Relaxed crystal structures

Ca7MgPt24O48 (Cmmm), relaxed in r2SCAN:
{"group": "Cmmm", "cell": {"a": 12.894, "b": 14.427, "c": 10.144}, "sites": [["Ca", "2a", 0, 0, 0], ["Ca", "4f", 0.25, 0.25, 0.5], ["Ca", "4g", 0.2522, 0, 0], ["Ca", "4j", 0, 0.2512, 0.5], ["Mg", "2b", 0.5, 0, 0], ["Pt", "2c", 0.5, 0, 0.5], ["Pt", "2d", 0, 0, 0.5], ["Pt", "4e", 0.25, 0.25, 0], ["Pt", "4h", 0.2508, 0, 0.5], ["Pt", "4i", 0, 0.2501, 0], ["Pt", "16r", 0.124, 0.3759, 0.2469], ["Pt", "16r", 0.1253, 0.1253, 0.2501], ["O", "8n", 0, 0.1036, 0.3702], ["O", "8n", 0, 0.1468, 0.1302], ["O", "8n", 0, 0.3544, 0.1266], ["O", "8n", 0, 0.3976, 0.3681], ["O", "8o", 0.1259, 0, 0.163], ["O", "8o", 0.3834, 0, 0.1533], ["O", "16r", 0.1254, 0.2512, 0.3368], ["O", "16r", 0.249, 0.3973, 0.3689], ["O", "16r", 0.25, 0.1464, 0.1291]]}

Ca7CoPt24O48 (Cmmm), relaxed in r2SCAN:
{"group": "Cmmm", "cell": {"a": 12.88, "b": 14.422, "c": 10.15}, "sites": [["Ca", "2a", 0, 0, 0], ["Ca", "4f", 0.25, 0.25, 0.5], ["Ca", "4g", 0.2541, 0, 0], ["Ca", "4j", 0, 0.2509, 0.5], ["Co", "2b", 0.5, 0, 0], ["Pt", "2c", 0.5, 0, 0.5], ["Pt", "2d", 0, 0, 0.5], ["Pt", "4e", 0.25, 0.25, 0], ["Pt", "4h", 0.2508, 0, 0.5], ["Pt", "4i", 0, 0.2506, 0], ["Pt", "16r", 0.1239, 0.3759, 0.2471], ["Pt", "16r", 0.1254, 0.1252, 0.2498], ["O", "8n", 0, 0.1035, 0.3701], ["O", "8n", 0, 0.147, 0.13], ["O", "8n", 0, 0.3548, 0.1267], ["O", "8n", 0, 0.3975, 0.3684], ["O", "8o", 0.1263, 0, 0.1626], ["O", "8o", 0.3837, 0, 0.1539], ["O", "16r", 0.1254, 0.2511, 0.3367], ["O", "16r", 0.249, 0.3973, 0.3689], ["O", "16r", 0.2498, 0.3536, 0.1291]]}

Ca7PbPt24O48 (Cmmm), relaxed in r2SCAN:
{"group": "Cmmm", "cell": {"a": 12.926, "b": 14.494, "c": 10.216}, "sites": [["Ca", "2a", 0, 0, 0], ["Ca", "4f", 0.25, 0.25, 0.5], ["Ca", "4g", 0.2507, 0, 0], ["Ca", "4j", 0, 0.2483, 0.5], ["Pb", "2b", 0.5, 0, 0], ["Pt", "2c", 0.5, 0, 0.5], ["Pt", "2d", 0, 0, 0.5], ["Pt", "4e", 0.25, 0.25, 0], ["Pt", "4h", 0.2497, 0, 0.5], ["Pt", "4i", 0, 0.2486, 0], ["Pt", "16r", 0.1249, 0.1245, 0.2498], ["Pt", "16r", 0.1255, 0.3737, 0.2529], ["O", "8n", 0, 0.1021, 0.3693], ["O", "8n", 0, 0.1465, 0.1301], ["O", "8n", 0, 0.3488, 0.1347], ["O", "8n", 0, 0.3962, 0.3718], ["O", "8o", 0.1251, 0, 0.1617], ["O", "8o", 0.3693, 0, 0.1714], ["O", "16r", 0.1249, 0.2487, 0.3381], ["O", "16r", 0.2493, 0.103, 0.3706], ["O", "16r", 0.2497, 0.3524, 0.1309]]}

Ca7Pt24GeO48 (Cmmm), relaxed in PBEsol:
{"group": "Cmmm", "cell": {"a": 12.957, "b": 14.358, "c": 10.112}, "sites": [["Ca", "2a", 0, 0, 0], ["Ca", "4f", 0.25, 0.25, 0.5], ["Ca", "4g", 0.2512, 0, 0], ["Ca", "4j", 0, 0.2501, 0.5], ["Pt", "2c", 0.5, 0, 0.5], ["Pt", "2d", 0, 0, 0.5], ["Pt", "4e", 0.25, 0.25, 0], ["Pt", "4h", 0.2509, 0, 0.5], ["Pt", "4i", 0, 0.2497, 0], ["Pt", "16r", 0.1252, 0.1251, 0.2499], ["Pt", "16r", 0.1245, 0.3751, 0.2487], ["Ge", "2b", 0.5, 0, 0], ["O", "8n", 0, 0.1031, 0.3698], ["O", "8n", 0, 0.1468, 0.1302], ["O", "8n", 0, 0.3517, 0.1296], ["O", "8n", 0, 0.3972, 0.3691], ["O", "8o", 0.1258, 0, 0.1613], ["O", "8o", 0.3798, 0, 0.1579], ["O", "16r", 0.1254, 0.2505, 0.3384], ["O", "16r", 0.2493, 0.3973, 0.369], ["O", "16r", 0.25, 0.1467, 0.1296]]}

Ca7Pt24GeO48 (Cmm2), no spin, relaxed in r2SCAN:
{"group": "Cmm2", "cell": {"a": 12.883, "b": 14.471, "c": 10.203}, "sites": [["Ca", "2a", 0, 0, 0], ["Ca", "4c", 0.25, 0.25, 0.4977], ["Ca", "4d", 0.255, 0, 0.0035], ["Ca", "4e", 0, 0.2485, 0.4987], ["Pt", "2a", 0, 0, 0.5006], ["Pt", "2b", 0, 0.5, 0.5002], ["Pt", "4c", 0.25, 0.25, 0.0006], ["Pt", "4d", 0.2503, 0, 0.5004], ["Pt", "4e", 0, 0.2495, 0.0019], ["Pt", "8f", 0.1244, 0.3751, 0.2511], ["Pt", "8f", 0.1253, 0.1245, 0.25], ["Pt", "8f", 0.1253, 0.1247, 0.751], ["Pt", "8f", 0.125, 0.3732, 0.7485], ["Ge", "2b", 0, 0.5, 0.9663], ["O", "4d", 0.1258, 0, 0.1614], ["O", "4d", 0.1274, 0, 0.8388], ["O", "4d", 0.3739, 0, 0.1675], ["O", "4d", 0.3829, 0, 0.8345], ["O", "4e", 0, 0.1022, 0.3697], ["O", "4e", 0, 0.1026, 0.6312], ["O", "4e", 0, 0.1465, 0.1304], ["O", "4e", 0, 0.1467, 0.8708], ["O", "4e", 0, 0.3506, 0.1329], ["O", "4e", 0, 0.3511, 0.8689], ["O", "4e", 0, 0.3956, 0.6285], ["O", "4e", 0, 0.3969, 0.3712], ["O", "8f", 0.1247, 0.2492, 0.3375], ["O", "8f", 0.1257, 0.2492, 0.6623], ["O", "8f", 0.2494, 0.3529, 0.1306], ["O", "8f", 0.2492, 0.353, 0.8703], ["O", "8f", 0.25, 0.1032, 0.6301], ["O", "8f", 0.2499, 0.3974, 0.3703]]}

Ca7PdPt24O48 (Cmmm), relaxed in PBEsol:
{"group": "Cmmm", "cell": {"a": 12.862, "b": 14.391, "c": 10.117}, "sites": [["Ca", "2a", 0, 0, 0], ["Ca", "4f", 0.25, 0.25, 0.5], ["Ca", "4g", 0.2568, 0, 0], ["Ca", "4j", 0, 0.2493, 0.5], ["Pd", "2b", 0.5, 0, 0], ["Pt", "2c", 0.5, 0, 0.5], ["Pt", "2d", 0, 0, 0.5], ["Pt", "4e", 0.25, 0.25, 0], ["Pt", "4h", 0.2509, 0, 0.5], ["Pt", "4i", 0, 0.2469, 0], ["Pt", "16r", 0.1232, 0.3745, 0.248], ["Pt", "16r", 0.1259, 0.1247, 0.2499], ["O", "8n", 0, 0.103, 0.3699], ["O", "8n", 0, 0.1449, 0.1303], ["O", "8n", 0, 0.3482, 0.1301], ["O", "8n", 0, 0.3963, 0.3702], ["O", "8o", 0.1279, 0, 0.1614], ["O", "8o", 0.3869, 0, 0.1537], ["O", "16r", 0.1258, 0.2503, 0.3379], ["O", "16r", 0.2489, 0.3535, 0.1291], ["O", "16r", 0.2486, 0.3975, 0.3694]]}

Ca7Pt24SbO48 (Cmmm), no spin, relaxed in r2SCAN:
{"group": "Cmmm", "cell": {"a": 13.015, "b": 14.43, "c": 10.19}, "sites": [["Ca", "2a", 0, 0, 0], ["Ca", "4f", 0.25, 0.25, 0.5], ["Ca", "4g", 0.2483, 0, 0], ["Ca", "4j", 0, 0.25, 0.5], ["Pt", "2c", 0.5, 0, 0.5], ["Pt", "2d", 0, 0, 0.5], ["Pt", "4e", 0.25, 0.25, 0], ["Pt", "4h", 0.25, 0, 0.5], ["Pt", "4i", 0, 0.249, 0], ["Pt", "16r", 0.1248, 0.125, 0.25], ["Pt", "16r", 0.1255, 0.3742, 0.2504], ["Sb", "2b", 0.5, 0, 0], ["O", "8n", 0, 0.1028, 0.3694], ["O", "8n", 0, 0.1466, 0.1306], ["O", "8n", 0, 0.3512, 0.1311], ["O", "8n", 0, 0.3971, 0.3692], ["O", "8o", 0.1252, 0, 0.1621], ["O", "8o", 0.3769, 0, 0.1615], ["O", "16r", 0.1252, 0.25, 0.3385], ["O", "16r", 0.2496, 0.1027, 0.3693], ["O", "16r", 0.2496, 0.1473, 0.1306]]}

Ca7Pt24GeO48 (Cmm2), relaxed in HSE06:
{"group": "Cmm2", "cell": {"a": 12.743, "b": 14.423, "c": 10.198}, "sites": [["Ca", "2a", 0, 0, 0], ["Ca", "4c", 0.25, 0.25, 0.4974], ["Ca", "4d", 0.2552, 0, 0.004], ["Ca", "4e", 0, 0.2484, 0.4983], ["Pt", "2a", 0, 0, 0.5004], ["Pt", "2b", 0, 0.5, 0.4999], ["Pt", "4c", 0.25, 0.25, 0.0003], ["Pt", "4d", 0.25, 0, 0.5001], ["Pt", "4e", 0, 0.2494, 0.0015], ["Pt", "8f", 0.1245, 0.3751, 0.2511], ["Pt", "8f", 0.1252, 0.1245, 0.2498], ["Pt", "8f", 0.1253, 0.1246, 0.7507], ["Pt", "8f", 0.1249, 0.3733, 0.7481], ["Ge", "2b", 0, 0.5, 0.9663], ["O", "4d", 0.1257, 0, 0.163], ["O", "4d", 0.1274, 0, 0.8369], ["O", "4d", 0.3738, 0, 0.1693], ["O", "4d", 0.382, 0, 0.8318], ["O", "4e", 0, 0.1017, 0.3682], ["O", "4e", 0, 0.102, 0.6325], ["O", "4e", 0, 0.147, 0.1315], ["O", "4e", 0, 0.1471, 0.869], ["O", "4e", 0, 0.35, 0.1344], ["O", "4e", 0, 0.3507, 0.8669], ["O", "4e", 0, 0.3959, 0.6295], ["O", "4e", 0, 0.3973, 0.3699], ["O", "8f", 0.1247, 0.2491, 0.3357], ["O", "8f", 0.1256, 0.2492, 0.6638], ["O", "8f", 0.2495, 0.3523, 0.1318], ["O", "8f", 0.2491, 0.3525, 0.8685], ["O", "8f", 0.2498, 0.1021, 0.369], ["O", "8f", 0.2499, 0.3972, 0.6312]]}

Ca7FePt24O48 (Cmmm), relaxed in r2SCAN:
{"group": "Cmmm", "cell": {"a": 12.884, "b": 14.43, "c": 10.151}, "sites": [["Ca", "2a", 0, 0, 0], ["Ca", "4f", 0.25, 0.25, 0.5], ["Ca", "4g", 0.254, 0, 0], ["Ca", "4j", 0, 0.2507, 0.5], ["Fe", "2b", 0.5, 0, 0], ["Pt", "2c", 0.5, 0, 0.5], ["Pt", "2d", 0, 0, 0.5], ["Pt", "4e", 0.25, 0.25, 0], ["Pt", "4h", 0.2509, 0, 0.5], ["Pt", "4i", 0, 0.2498, 0], ["Pt", "16r", 0.1238, 0.3757, 0.2472], ["Pt", "16r", 0.1255, 0.1251, 0.2499], ["O", "8n", 0, 0.1034, 0.37], ["O", "8n", 0, 0.1466, 0.1301], ["O", "8n", 0, 0.3538, 0.127], ["O", "8n", 0, 0.3973, 0.3687], ["O", "8o", 0.1266, 0, 0.1625], ["O", "8o", 0.3855, 0, 0.1538], ["O", "16r", 0.1255, 0.2509, 0.3368], ["O", "16r", 0.2489, 0.3973, 0.3689], ["O", "16r", 0.2497, 0.3537, 0.1291]]}

Ca7AgPt24O48 (Cmmm), relaxed in r2SCAN:
{"group": "Cmmm", "cell": {"a": 12.809, "b": 14.482, "c": 10.219}, "sites": [["Ag", "2a", 0, 0, 0], ["Ca", "2b", 0.5, 0, 0], ["Ca", "4f", 0.25, 0.25, 0.5], ["Ca", "4g", 0.2415, 0, 0], ["Ca", "4j", 0, 0.2517, 0.5], ["Pt", "2c", 0.5, 0, 0.5], ["Pt", "2d", 0, 0, 0.5], ["Pt", "4e", 0.25, 0.25, 0], ["Pt", "4h", 0.2503, 0, 0.5], ["Pt", "4i", 0, 0.2506, 0], ["Pt", "16r", 0.1242, 0.1255, 0.2511], ["Pt", "16r", 0.1255, 0.3756, 0.2494], ["O", "8n", 0, 0.1038, 0.3718], ["O", "8n", 0, 0.1492, 0.1319], ["O", "8n", 0, 0.3535, 0.1296], ["O", "8n", 0, 0.3977, 0.3693], ["O", "8o", 0.1224, 0, 0.1674], ["O", "8o", 0.3729, 0, 0.1612], ["O", "16r", 0.1251, 0.2509, 0.337], ["O", "16r", 0.249, 0.147, 0.13], ["O", "16r", 0.25, 0.1028, 0.3704]]}

Ca7Pt24SnO48 (Cmmm), relaxed in r2SCAN:
{"group": "Cmmm", "cell": {"a": 13.112, "b": 14.346, "c": 10.143}, "sites": [["Ca", "2a", 0, 0, 0], ["Ca", "4f", 0.25, 0.25, 0.5], ["Ca", "4g", 0.2452, 0, 0], ["Ca", "4j", 0, 0.2529, 0.5], ["Pt", "2c", 0.5, 0, 0.5], ["Pt", "2d", 0, 0, 0.5], ["Pt", "4e", 0.25, 0.25, 0], ["Pt", "4h", 0.2493, 0, 0.5], ["Pt", "4i", 0, 0.2505, 0], ["Pt", "16r", 0.1245, 0.1258, 0.2503], ["Pt", "16r", 0.1253, 0.3752, 0.2464], ["Sn", "2b", 0.5, 0, 0], ["O", "8n", 0, 0.1041, 0.37], ["O", "8n", 0, 0.1472, 0.1307], ["O", "8n", 0, 0.3547, 0.1266], ["O", "8n", 0, 0.3986, 0.3654], ["O", "8o", 0.1243, 0, 0.1631], ["O", "8o", 0.3814, 0, 0.1485], ["O", "16r", 0.1257, 0.2522, 0.3383], ["O", "16r", 0.2483, 0.1467, 0.1301], ["O", "16r", 0.2496, 0.1025, 0.3678]]}

Ca7CuPt24O48 (Cmmm), relaxed in r2SCAN:
{"group": "Cmmm", "cell": {"a": 12.86, "b": 14.439, "c": 10.155}, "sites": [["Ca", "2a", 0, 0, 0], ["Ca", "4f", 0.25, 0.25, 0.5], ["Ca", "4g", 0.2559, 0, 0], ["Ca", "4j", 0, 0.2505, 0.5], ["Cu", "2b", 0.5, 0, 0], ["Pt", "2c", 0.5, 0, 0.5], ["Pt", "2d", 0, 0, 0.5], ["Pt", "4e", 0.25, 0.25, 0], ["Pt", "4h", 0.2508, 0, 0.5], ["Pt", "4i", 0, 0.2487, 0], ["Pt", "16r", 0.1234, 0.3755, 0.247], ["Pt", "16r", 0.1257, 0.125, 0.2499], ["O", "8n", 0, 0.1033, 0.37], ["O", "8n", 0, 0.1459, 0.1302], ["O", "8n", 0, 0.3514, 0.1283], ["O", "8n", 0, 0.3971, 0.3689], ["O", "8o", 0.1272, 0, 0.1625], ["O", "8o", 0.3863, 0, 0.1537], ["O", "16r", 0.1256, 0.2509, 0.3366], ["O", "16r", 0.2494, 0.3536, 0.129], ["O", "16r", 0.2487, 0.3975, 0.3689]]}

LiCa7Pt24O48 (Cmmm), relaxed in r2SCAN:
{"group": "Cmmm", "cell": {"a": 12.783, "b": 14.465, "c": 10.185}, "sites": [["Li", "2a", 0, 0, 0], ["Ca", "2b", 0.5, 0, 0], ["Ca", "4f", 0.25, 0.25, 0.5], ["Ca", "4g", 0.2415, 0, 0], ["Ca", "4j", 0, 0.2499, 0.5], ["Pt", "2c", 0.5, 0, 0.5], ["Pt", "2d", 0, 0, 0.5], ["Pt", "4e", 0.25, 0.25, 0], ["Pt", "4h", 0.2501, 0, 0.5], ["Pt", "4i", 0, 0.2494, 0], ["Pt", "16r", 0.1238, 0.1241, 0.2485], ["Pt", "16r", 0.1255, 0.3752, 0.2496], ["O", "8n", 0, 0.1028, 0.3698], ["O", "8n", 0, 0.1466, 0.1286], ["O", "8n", 0, 0.353, 0.1297], ["O", "8n", 0, 0.3971, 0.3699], ["O", "8o", 0.1187, 0, 0.1607], ["O", "8o", 0.3732, 0, 0.162], ["O", "16r", 0.1252, 0.2499, 0.3363], ["O", "16r", 0.2494, 0.1026, 0.3697], ["O", "16r", 0.2495, 0.1466, 0.1292]]}
